Relaxed structures from a DFT study of these cases:
- an O vacancy with added F near the interface of amorphous Al2O3 on amorphous InGaZnO4
- an O vacancy near the interface of amorphous Al2O3 on amorphous InGaZnO4

They can include metastable forms and reference structures, such as a clean host or a free molecule. Learned potentials proposed many of the starting structures, and made any amorphous part.

A periodic cell (Al52FGa20In20O158Zn20, charge +1), relaxed in r2SCAN:
271
Lattice="11 0 0 0 11 0 0 0 25.6374" pbc="T T T"
Ga 8.303 3.7 0.271
O 7.591 9.457 0.254
O 0.28 9.9 0.286
In 2.591 3.936 0.483
Zn 6.908 0.219 0.645
Zn 3.547 0.496 0.664
O 5.728 7.164 0.666
O 9.004 5.282 1.012
Ga 5.713 5.283 1.072
In 10.966 6.118 1.095
In 3.596 7.494 1.094
O 1.397 7.69 1.122
In 9.419 9.057 1.104
O 5.883 3.205 1.188
O 3.861 5.362 1.336
O 3.113 2.181 1.608
O 9.083 2.623 1.586
Zn 10.989 2.868 1.638
O 3.36 9.768 1.595
O 0.42 0.952 1.788
Zn 1.485 9.589 1.877
O 0.939 4.46 2.141
O 5.843 0.248 2.339
Ga 5.842 2.069 2.574
O 9.65 7.46 2.57
O 8.851 10.533 2.568
O 6.456 5.535 2.88
Zn 8.494 5.697 2.853
O 4.387 7.677 3.096
Ga 10.425 0.259 3.161
Ga 2.875 1.989 3.396
Zn 8.868 2.788 3.477
O 0.429 9.665 3.55
In 4.349 9.849 3.467
O 1.187 6.74 3.694
O 7.176 2.033 3.863
O 4.632 2.652 3.885
Ga 1.423 4.875 3.888
Zn 5.044 4.649 3.952
Ga 10.786 7.889 3.986
O 2.957 0.328 4.11
O 9.33 4.496 4.195
In 7.459 10.892 4.224
O 1.677 2.975 4.326
Zn 3.005 7.097 4.337
In 6.125 7.295 4.312
O 3.268 5.141 4.531
O 6.108 9.356 4.471
O 10.121 1.441 4.557
Zn 1.667 10.193 5.031
O 3.023 8.852 5.124
O 7.858 6.788 5.331
Ga 5.679 2.352 5.518
Zn 0.062 2.97 5.575
O 6.18 4.173 5.595
O 8.835 10.091 5.631
O 0.842 4.887 5.734
O 10.581 7.901 5.786
In 8.27 4.76 5.94
O 6.588 0.861 6.008
O 4.96 6.852 6.059
In 2.728 3.954 6.288
O 4.07 2.277 6.56
In 9.785 0.611 6.666
Zn 0.581 6.52 6.692
In 8.689 8.253 6.699
O 0.845 10.741 6.725
O 9.425 2.825 6.929
In 3.931 8.379 6.956
Zn 2.626 0.941 7.117
O 1.307 2.58 7.167
Zn 5.453 5.47 7.287
O 4.126 10.432 7.386
O 9.14 5.939 7.606
O 1.863 7.744 7.602
O 6.97 8.779 7.837
In 6.334 10.81 7.754
F 7.163 4.239 7.851
Ga 0.819 9.28 7.903
O 3.912 4.498 7.952
O 10.509 5.666 8.125
O 8.441 0.34 8.321
Ga 4.349 2.731 8.512
O 10.119 8.807 8.457
In 8.045 2.408 8.626
O 6.007 1.882 8.651
In 0.038 3.476 8.698
O 3.25 1.244 9.072
O 4.182 8.33 9.097
O 6.018 6.043 9.23
O 10.751 1.363 9.302
Zn 8.081 5.484 9.323
Ga 3.781 10.236 9.293
O 1.863 9.889 9.355
Zn 2.256 7.574 9.588
O 9.12 3.855 9.716
In 6.281 8.194 9.728
Zn 1.47 0.783 9.849
O 5.596 10.43 9.883
O 1.567 4.015 10
Ga 9.985 7.898 10.095
O 4.47 3.439 10.346
O 8.266 7.163 10.306
In 9.421 0.191 10.403
Ga 4.73 5.285 10.361
O 0.544 7.069 10.524
Zn 5.946 1.327 10.584
O 7.889 1.588 10.702
O 3.246 6.391 10.739
Ga 2.776 3.077 11.13
O 9.764 9.366 11.27
O 2.067 1.448 11.55
In 1.149 5.383 11.652
In 9.079 2.971 11.757
O 3.379 9.349 11.785
O 5.443 5.93 12.018
Ga 4.213 7.51 11.972
O 5.893 8.484 11.99
Zn 7.515 6.401 12.091
O 5.111 1.244 12.284
O 10.89 3.703 12.28
O 10.079 1 12.446
Zn 4.971 10.337 12.388
O 2.78 4.243 12.534
O 8.072 4.642 12.452
Ga 0.881 1.258 12.916
Ga 9.804 8.984 13.09
O 8.297 7.832 13.271
Ga 2.258 9.116 13.269
Zn 4.316 4.88 13.43
O 0.519 8.296 13.439
O 3.222 7.353 13.483
Ga 5.914 2.033 13.693
O 7.788 2.2 13.719
O 0.511 5.637 13.666
Ga 6.676 8.497 13.822
O 1.508 10.772 13.817
O 5.85 3.838 14.017
Al 0.007 4.005 14.084
Al 7.7 4.104 14.087
O 6.222 10.246 14.073
O 0.783 2.403 14.318
O 9.501 10.021 14.572
Al 0.598 7.011 14.676
In 9.296 1.125 14.791
O 9.373 3.798 14.86
O 7.43 5.63 15.042
O 3.079 9.257 15.057
O 5.695 7.644 15.226
O 4.101 5.715 15.321
Al 3.611 7.534 15.307
O 5.315 1.487 15.39
O 10.168 7.286 15.648
Al 1.908 10.471 15.57
O 1.95 6.793 15.736
Al 6.163 10.964 15.693
O 3.033 3.405 15.77
Al 5.793 5.739 15.837
O 0.641 4.26 16.002
Al 1.362 2.515 16.051
Al 2.423 5.059 16.054
Al 8.596 6.542 16.079
Al 9.799 9.038 16.068
O 7.814 0.34 16.22
O 2.222 1.007 16.275
O 8.137 8.318 16.322
O 0.456 9.705 16.338
Al 4.564 2.797 16.401
O 10.49 1.886 16.497
Al 9.771 3.587 16.681
O 5.71 4.146 16.777
O 5.499 9.78 16.801
Al 6.484 8.259 16.944
O 8.036 2.831 17.246
O 8.902 5.167 17.19
O 3.937 7.682 17.28
O 6.652 6.432 17.361
Al 7.249 4.348 17.63
O 2.718 10.193 17.701
Al 7.874 1.172 17.783
O 2.493 5.215 17.826
O 4.265 1.97 17.916
Al 4.163 9.326 17.856
O 1.514 2.597 18.03
Al 0.978 9.609 18.049
Al 2.614 1.069 18.126
Al 2.709 6.882 18.319
O 10.301 3.536 18.492
O 1.358 7.972 18.538
O 10.163 9.118 18.515
O 6.455 0.553 18.639
Al 10.862 1.804 18.633
Al 1.146 4.313 18.65
O 6.729 8.526 18.718
O 0.846 0.221 18.817
O 9.296 0.835 18.764
O 0.113 5.765 18.885
Al 9.446 5.072 19.209
Al 7.193 6.815 19.157
O 7.451 4.773 19.332
O 8.934 6.862 19.316
Al 10.69 7.462 19.26
Al 5.092 1.541 19.461
O 4.534 9.36 19.638
Al 9.464 10.312 19.644
Al 6.362 9.991 19.796
O 3.318 0.914 19.878
O 3.439 6.747 19.931
O 1.881 4.242 20.338
O 0.436 1.929 20.432
O 5.976 2.822 20.442
O 5.936 6.41 20.354
O 7.979 10.187 20.506
Al 0.96 0.209 20.706
Al 4.824 7.78 20.741
Al 6.144 4.642 20.789
O 5.55 0.375 20.876
O 9.759 4.729 20.934
O 2.062 9.771 20.851
Al 3.742 10.501 20.938
O 0.102 7.496 20.993
Al 2.941 5.484 21.056
O 10.435 10.369 21.072
Al 1.298 2.996 21.471
O 6.181 8.799 21.463
O 4.371 4.586 21.638
Al 6.589 1.672 21.801
Al 0.044 5.795 21.807
Al 1.66 8.18 21.772
O 3.6 8.226 22.017
Al 7.588 9.615 22.132
O 8.262 2.332 22.227
O 1.809 6.28 22.151
O 7.189 4.853 22.298
Al 8.875 4.182 22.381
O 0.987 0.486 22.522
O 2.688 2.46 22.509
O 0.416 3.962 22.622
O 3.858 10.93 22.757
Al 4.142 3.375 22.914
Al 10.604 10.241 22.864
O 6.994 0.107 23.007
O 9.056 9.071 22.983
O 5.609 2.399 23.119
O 9.789 5.941 23.096
Al 2.457 0.851 23.308
O 0.769 8.868 23.283
O 5.031 6.433 23.625
Al 4.151 7.903 23.642
Al 6.585 5.751 23.711
Al 5.348 10.823 23.726
Al 8.69 1.682 23.842
Al 9.28 7.463 23.766
O 9.994 0.505 24.19
O 9.314 3.51 24.184
O 7.586 7.155 24.2
Al 0.102 3.896 24.318
O 5.373 9.12 24.257
O 4.072 3.476 24.685
O 2.842 8.05 24.78
O 2.134 0.504 24.966
Al 5.716 2.64 25.016
Al 1.058 8.406 25.018
O 6.693 4.583 25.09
O 5.192 0.801 25.219
O 7.5 1.932 25.163
O 1.022 5.113 25.177
O 10.269 7.668 25.236
Al 6.569 8.21 25.209
O 0.572 2.546 25.355
Al 0.435 0.719 25.527

A periodic cell (Al52FGa20In20O158Zn20, charge +1), relaxed in r2SCAN:
271
Lattice="11 0 0 0 11 0 0 0 25.6374" pbc="T T T"
O 7.571 9.497 0.204
Ga 8.279 3.777 0.259
O 0.267 9.919 0.26
In 2.582 3.953 0.451
Zn 6.904 0.263 0.586
Zn 3.513 0.496 0.617
O 5.687 7.224 0.64
Ga 5.699 5.332 1.02
In 9.4 9.085 1.037
O 5.83 3.237 1.083
O 8.976 5.306 1.139
In 10.941 6.149 1.145
In 3.564 7.518 1.069
O 1.378 7.718 1.131
O 3.842 5.387 1.304
O 9.061 2.631 1.511
O 3.332 9.774 1.542
O 3.043 2.178 1.564
Zn 10.963 2.897 1.594
O 0.392 0.982 1.738
Zn 1.457 9.631 1.875
O 0.902 4.462 2.172
O 5.794 0.251 2.276
Ga 5.666 2.087 2.433
O 9.649 7.551 2.532
O 8.809 10.552 2.504
O 6.391 5.586 2.811
Zn 8.417 5.885 2.952
Ga 10.386 0.29 3.087
O 4.277 7.713 3.108
Zn 8.688 2.885 3.341
Ga 2.783 2.012 3.369
In 4.274 9.883 3.436
O 0.413 9.738 3.553
O 7.024 2.107 3.705
O 4.516 2.755 3.713
O 1.042 6.728 3.717
Zn 4.925 4.729 3.825
Ga 1.341 4.888 3.927
O 2.849 0.314 3.991
Ga 10.735 7.997 3.979
In 7.388 10.938 4.072
O 9.309 4.4 4.326
Zn 2.841 7.167 4.309
In 6.006 7.353 4.307
O 1.558 2.946 4.372
O 9.936 1.421 4.465
O 3.162 5.207 4.486
O 5.999 9.444 4.504
O 7.938 6.873 4.904
Zn 1.673 10.3 5.14
O 2.964 8.858 5.214
Ga 5.726 2.445 5.332
Zn 10.683 3.175 5.332
O 6.099 4.274 5.426
O 8.545 10.015 5.671
O 10.606 8.018 5.783
O 6.731 0.999 5.879
O 0.787 4.798 5.862
In 8.105 5.002 5.922
In 2.734 3.819 6.133
O 4.098 2.26 6.188
O 5.141 6.863 6.167
In 9.741 0.491 6.481
In 8.69 8.121 6.641
Zn 0.263 6.421 6.746
O 0.66 10.643 6.726
O 9.836 2.559 7.03
In 3.82 8.193 7.006
In 6.478 10.577 7.33
Zn 5.5 5.317 7.386
O 9.318 6.157 7.386
O 4.357 10.256 7.486
Zn 3.569 1.116 7.569
O 1.681 7.593 7.632
O 7.287 4.331 7.739
O 3.635 4.878 7.741
O 2.001 2.554 7.838
O 7.095 8.678 7.885
Ga 0.776 9.233 7.915
O 8.341 0.429 8.193
F 5.845 1.67 8.204
In 7.907 2.491 8.394
O 10.071 8.962 8.666
In 0.062 2.964 8.78
Ga 2.909 3.758 8.983
Zn 8.382 5.413 9.057
O 4.207 8.114 9.111
O 5.974 5.957 9.331
O 1.922 9.647 9.349
O 3.561 0.818 9.536
O 10.906 1.034 9.549
Ga 3.893 9.934 9.459
Zn 2.198 7.417 9.589
O 9.249 3.644 9.656
In 6.351 8.044 9.732
O 1.36 4.278 9.765
In 9.329 10.803 9.958
Zn 1.653 0.465 10.056
O 5.702 10.227 10.125
Zn 5.378 1.266 10.187
Ga 10.004 7.838 10.219
O 4.253 3.445 10.261
O 8.332 6.989 10.27
O 7.113 2.06 10.376
Ga 4.821 5.231 10.544
O 0.512 6.917 10.527
O 3.234 6.299 10.833
O 8.05 1.155 11.075
O 9.749 9.327 11.349
O 1.969 1.524 11.613
In 1.288 5.23 11.663
Ga 3.423 2.567 11.834
In 9.159 2.852 11.766
O 3.465 9.335 11.768
Ga 4.243 7.479 12.007
O 5.962 8.336 12.016
O 5.472 5.868 12.149
Zn 7.629 6.312 12.084
Zn 5.217 10.301 12.174
O 4.879 1.431 12.296
O 10.927 3.706 12.284
O 8.112 4.533 12.436
O 2.953 4.112 12.615
O 10.069 1.067 12.818
Ga 0.87 1.276 13.044
Ga 9.84 8.977 13.169
O 8.352 7.772 13.293
Ga 2.343 9.14 13.285
O 0.592 8.306 13.433
O 3.27 7.36 13.526
Zn 4.339 4.961 13.58
Ga 5.915 2.061 13.704
O 0.712 5.597 13.689
O 7.749 2.189 13.784
Ga 6.721 8.456 13.806
O 1.601 10.787 13.848
O 6.251 10.25 13.969
O 5.862 3.851 14.072
Al 0.062 4.01 14.082
Al 7.734 4.067 14.093
O 1.004 2.53 14.337
Al 0.689 7.013 14.657
O 9.523 9.944 14.679
In 9.285 1.067 14.819
O 9.433 3.815 14.85
O 7.47 5.608 15.046
O 3.172 9.281 15.07
O 5.756 7.648 15.233
O 5.28 1.46 15.366
O 4.144 5.75 15.401
Al 3.666 7.561 15.354
O 10.248 7.248 15.63
Al 1.991 10.479 15.599
Al 6.156 10.945 15.619
O 3.08 3.449 15.819
O 1.999 6.828 15.778
Al 5.848 5.731 15.87
Al 8.676 6.51 16.034
Al 1.42 2.547 16.082
O 0.664 4.287 16.099
Al 2.445 5.089 16.102
O 7.783 0.332 16.201
Al 9.881 8.984 16.172
O 2.27 1.028 16.291
O 0.553 9.675 16.335
Al 4.6 2.797 16.408
O 8.209 8.249 16.363
O 10.54 1.889 16.478
Al 9.822 3.593 16.671
O 5.754 4.127 16.791
O 5.548 9.772 16.767
Al 6.543 8.251 16.939
O 8.074 2.817 17.231
O 8.921 5.163 17.192
O 3.97 7.707 17.299
O 6.637 6.427 17.388
Al 7.288 4.329 17.635
O 2.775 10.209 17.705
Al 7.872 1.162 17.761
O 4.298 1.975 17.922
O 2.528 5.238 17.868
Al 4.226 9.347 17.852
O 1.544 2.603 18.047
Al 1.044 9.617 18.044
Al 2.649 1.086 18.132
Al 2.739 6.91 18.33
O 10.165 9.111 18.421
O 10.315 3.533 18.494
O 6.467 0.55 18.641
Al 10.875 1.802 18.604
Al 1.146 4.328 18.624
O 1.379 7.987 18.564
O 9.311 0.815 18.718
O 6.752 8.542 18.713
O 0.866 0.221 18.799
O 0.112 5.778 18.849
Al 7.206 6.822 19.148
Al 9.457 5.079 19.197
Al 10.7 7.463 19.24
O 7.476 4.769 19.334
O 8.945 6.873 19.322
Al 5.113 1.545 19.463
O 4.559 9.373 19.637
Al 9.472 10.296 19.598
Al 6.38 10.001 19.794
O 3.337 0.924 19.879
O 3.457 6.771 19.943
O 1.852 4.271 20.334
O 5.953 6.421 20.348
O 0.427 1.929 20.416
O 5.995 2.831 20.43
O 8 10.197 20.494
Al 0.961 0.214 20.68
Al 4.842 7.789 20.744
Al 6.155 4.651 20.768
O 2.066 9.782 20.829
O 5.569 0.384 20.877
O 9.777 4.74 20.922
Al 3.747 10.502 20.926
Al 2.939 5.496 21.04
O 0.111 7.502 20.973
O 10.451 10.341 21.024
Al 1.271 3.014 21.45
O 6.2 8.808 21.461
O 4.372 4.593 21.603
Al 6.605 1.686 21.788
Al 0.054 5.809 21.793
Al 1.664 8.195 21.754
O 3.605 8.264 22.003
O 1.819 6.299 22.147
Al 7.599 9.637 22.121
O 8.271 2.359 22.222
O 7.193 4.873 22.281
Al 8.88 4.212 22.366
O 0.968 0.491 22.494
O 2.67 2.47 22.472
O 0.413 3.982 22.622
O 3.846 10.952 22.731
Al 10.602 10.248 22.829
Al 4.127 3.382 22.868
O 6.995 0.123 22.996
O 9.067 9.097 22.968
O 5.598 2.414 23.086
O 9.785 5.961 23.075
Al 2.44 0.866 23.271
O 0.762 8.877 23.264
O 5.028 6.461 23.591
Al 4.132 7.921 23.627
Al 6.588 5.794 23.673
Al 9.281 7.485 23.742
Al 5.337 10.842 23.689
Al 8.692 1.72 23.84
O 9.987 0.531 24.17
O 9.302 3.557 24.191
O 7.579 7.201 24.171
O 5.343 9.148 24.233
Al 0.091 3.936 24.315
O 4.053 3.506 24.634
O 2.813 8.042 24.757
O 2.111 0.516 24.924
Al 5.688 2.644 24.959
Al 1.04 8.413 25.005
O 7.472 1.961 25.125
O 6.719 4.668 25.074
O 5.162 0.822 25.181
O 0.988 5.145 25.208
O 10.261 7.672 25.218
Al 6.545 8.248 25.176
O 0.571 2.573 25.323
Al 0.419 0.742 25.486

A periodic cell (Al52FGa20In20O158Zn20, net moment 1 μB), relaxed in r2SCAN:
271
Lattice="11 0 0 0 11 0 0 0 25.6374" pbc="T T T"
O 7.546 9.469 0.237
O 0.257 9.911 0.248
Ga 8.277 3.734 0.295
In 2.534 3.934 0.468
Zn 6.914 0.248 0.694
Zn 3.532 0.521 0.663
O 5.673 7.174 0.678
O 8.904 5.346 1.027
Ga 5.646 5.274 1.073
In 10.899 6.139 1.095
In 3.521 7.487 1.101
O 1.349 7.713 1.113
In 9.388 9.083 1.069
O 5.852 3.226 1.179
O 3.795 5.361 1.32
O 3.12 2.196 1.621
O 9.089 2.662 1.589
O 3.305 9.806 1.595
Zn 0.003 2.876 1.702
O 0.385 0.942 1.759
Zn 1.427 9.608 1.877
O 0.903 4.529 2.104
O 5.802 0.32 2.355
O 9.646 7.519 2.534
O 8.768 10.592 2.482
Ga 5.742 2.142 2.598
O 6.298 5.532 2.88
Zn 8.373 5.826 2.866
Ga 10.355 0.258 3.117
O 4.188 7.68 3.116
Ga 2.813 2.022 3.413
Zn 8.805 2.821 3.477
In 4.22 9.883 3.491
O 0.389 9.695 3.568
O 1.124 6.745 3.711
O 7.085 2.123 3.897
O 4.546 2.722 3.923
Ga 1.31 4.863 3.911
Zn 4.873 4.718 4.026
Ga 10.745 7.917 4
O 1.444 2.944 4.106
O 9.191 4.552 4.133
O 2.884 0.375 4.156
In 5.968 7.343 4.207
In 7.339 10.943 4.167
O 6.003 9.393 4.397
O 10.015 1.419 4.504
Zn 2.869 7.136 4.464
O 3.109 5.152 4.736
O 7.831 6.916 4.952
Zn 1.607 10.248 5.122
O 2.992 8.919 5.197
Ga 5.665 2.451 5.539
O 8.743 10.041 5.472
Zn 0.118 2.817 5.573
O 6.123 4.313 5.607
O 0.564 4.784 5.648
In 8.2 4.997 5.847
O 10.532 7.882 5.806
O 6.442 0.855 5.981
O 4.946 6.95 6.06
In 9.744 0.488 6.542
In 8.552 8.217 6.534
In 2.567 4.212 6.639
O 4.133 2.514 6.667
Zn 0.09 6.3 6.79
O 0.712 10.657 6.777
O 9.657 2.609 7.018
In 3.878 8.427 7.045
O 1.443 2.455 7.108
Zn 5.526 5.547 7.234
Zn 2.823 1.033 7.312
O 9.083 6.198 7.387
O 1.845 7.791 7.633
O 4.052 10.476 7.631
F 7.375 4.147 7.716
O 6.986 8.849 7.789
In 6.242 10.856 7.79
O 1.133 5.174 8.069
Ga 0.887 9.31 8.063
O 8.428 0.294 8.214
O 4.043 4.679 8.175
In 8.194 2.39 8.611
Ga 4.522 2.848 8.555
O 6.133 1.899 8.653
In 0.175 3.308 8.681
O 10.194 9.028 8.779
Zn 8.323 5.545 9.114
O 6.222 6.02 9.105
O 4.38 8.196 9.132
Zn 1.963 6.615 9.196
O 3.276 1.639 9.264
O 1.94 10.02 9.423
O 10.799 1.376 9.577
O 9.296 3.893 9.638
Ga 3.794 9.91 9.639
In 6.448 8.137 9.68
Zn 1.573 0.822 9.953
O 5.621 10.441 9.971
O 1.652 3.847 10.14
In 9.435 10.916 10.082
Ga 4.814 5.315 10.159
O 8.338 7.148 10.318
Ga 10.055 7.898 10.278
O 4.775 3.473 10.411
O 0.441 6.776 10.509
Zn 6.073 1.374 10.587
O 8.058 1.472 10.649
O 3.239 6.306 10.629
Ga 3.087 2.902 11.099
O 9.814 9.38 11.415
O 2.172 1.413 11.669
In 9.223 2.853 11.711
O 3.471 9.387 11.665
In 1.304 5.282 11.755
Ga 4.242 7.503 11.803
O 5.498 5.97 11.865
Zn 7.597 6.302 12.036
O 5.949 8.479 11.961
O 5.166 1.272 12.264
O 10.951 3.713 12.318
Zn 5.164 10.342 12.298
O 8.159 4.541 12.405
O 2.947 4.126 12.493
O 10.13 1.062 12.75
Ga 0.959 1.278 13.005
Ga 9.843 8.959 13.213
Ga 2.341 9.117 13.218
Zn 4.443 4.915 13.302
O 8.351 7.755 13.283
O 3.305 7.389 13.375
O 0.593 8.263 13.429
Ga 5.935 2.063 13.693
O 7.793 2.183 13.766
O 0.7 5.585 13.757
Ga 6.719 8.444 13.767
O 1.585 10.738 13.821
O 5.912 3.877 14.002
O 6.311 10.21 14.038
Al 0.083 3.982 14.126
Al 7.787 4.054 14.057
O 0.985 2.478 14.354
Al 0.685 7.016 14.699
O 9.547 9.941 14.71
In 9.329 1.066 14.785
O 9.449 3.788 14.865
O 7.505 5.586 15.023
O 3.189 9.245 15.014
Al 3.707 7.522 15.249
O 5.749 7.604 15.19
O 4.151 5.7 15.25
O 5.331 1.456 15.368
Al 2.004 10.439 15.558
Al 6.209 10.937 15.648
O 2.051 6.816 15.74
O 10.254 7.248 15.678
O 3.089 3.403 15.82
Al 5.846 5.667 15.774
Al 2.49 5.061 16.044
Al 8.671 6.5 16.046
Al 1.437 2.51 16.089
O 0.687 4.255 16.098
O 7.833 0.336 16.217
Al 9.876 8.985 16.223
O 2.279 0.979 16.285
O 0.582 9.639 16.326
Al 4.606 2.758 16.404
O 8.194 8.235 16.36
O 10.547 1.863 16.496
Al 9.819 3.562 16.684
O 5.752 4.099 16.746
O 5.564 9.749 16.765
Al 6.519 8.199 16.914
O 8.938 5.145 17.192
O 8.075 2.819 17.257
O 6.649 6.371 17.346
O 4.01 7.67 17.275
Al 7.276 4.343 17.612
O 2.804 10.176 17.712
Al 7.896 1.158 17.775
O 2.548 5.218 17.825
Al 4.251 9.307 17.849
O 4.315 1.941 17.923
O 1.565 2.569 18.045
Al 1.077 9.594 18.03
Al 2.667 1.048 18.131
Al 2.764 6.884 18.3
O 10.166 9.096 18.39
O 10.336 3.51 18.496
O 1.392 7.957 18.541
O 6.487 0.526 18.644
Al 10.896 1.777 18.607
Al 1.169 4.307 18.598
O 9.327 0.802 18.74
O 6.732 8.491 18.698
O 0.882 0.188 18.801
O 0.128 5.752 18.843
Al 7.205 6.781 19.136
Al 9.467 5.055 19.185
Al 10.712 7.436 19.22
O 7.467 4.759 19.323
O 8.952 6.853 19.297
Al 5.129 1.518 19.468
O 4.567 9.347 19.641
Al 9.486 10.273 19.599
Al 6.389 9.963 19.787
O 3.349 0.9 19.884
O 3.459 6.744 19.93
O 1.868 4.242 20.318
O 5.951 6.395 20.347
O 0.449 1.899 20.418
O 5.995 2.809 20.445
O 8.011 10.145 20.486
Al 0.979 0.187 20.689
Al 4.843 7.764 20.745
Al 6.154 4.629 20.782
O 2.085 9.758 20.835
O 5.58 0.357 20.878
O 9.765 4.727 20.916
Al 3.767 10.485 20.94
Al 2.94 5.473 21.035
O 0.112 7.49 20.955
O 10.463 10.319 21.028
Al 1.281 2.997 21.45
O 6.201 8.781 21.462
O 4.368 4.573 21.623
Al 6.594 1.667 21.816
Al 0.041 5.799 21.787
Al 1.666 8.172 21.754
O 3.608 8.225 22.011
O 1.808 6.273 22.132
Al 7.592 9.619 22.125
O 8.264 2.339 22.238
O 7.189 4.855 22.293
Al 8.881 4.197 22.375
O 0.987 0.46 22.503
O 2.672 2.458 22.489
O 0.394 3.95 22.613
Al 10.605 10.232 22.84
O 3.863 10.936 22.753
Al 4.127 3.369 22.907
O 6.988 0.102 23.005
O 9.057 9.078 22.975
O 5.599 2.401 23.118
O 9.768 5.954 23.062
Al 2.451 0.849 23.293
O 0.763 8.854 23.259
O 5.014 6.43 23.612
Al 4.131 7.898 23.644
Al 6.567 5.747 23.704
Al 5.345 10.823 23.74
Al 9.253 7.464 23.755
Al 8.693 1.714 23.861
O 9.996 0.529 24.169
O 9.302 3.536 24.196
O 7.56 7.16 24.198
Al 0.089 3.907 24.317
O 5.346 9.117 24.253
O 4.041 3.472 24.676
O 2.814 8.043 24.773
O 2.124 0.524 24.953
Al 5.701 2.65 25.015
Al 1.03 8.405 25.006
O 6.656 4.582 25.076
O 5.186 0.808 25.223
O 7.492 1.948 25.173
O 0.976 5.153 25.154
O 10.24 7.677 25.214
Al 6.532 8.207 25.215
O 0.58 2.573 25.365
Al 0.424 0.737 25.515
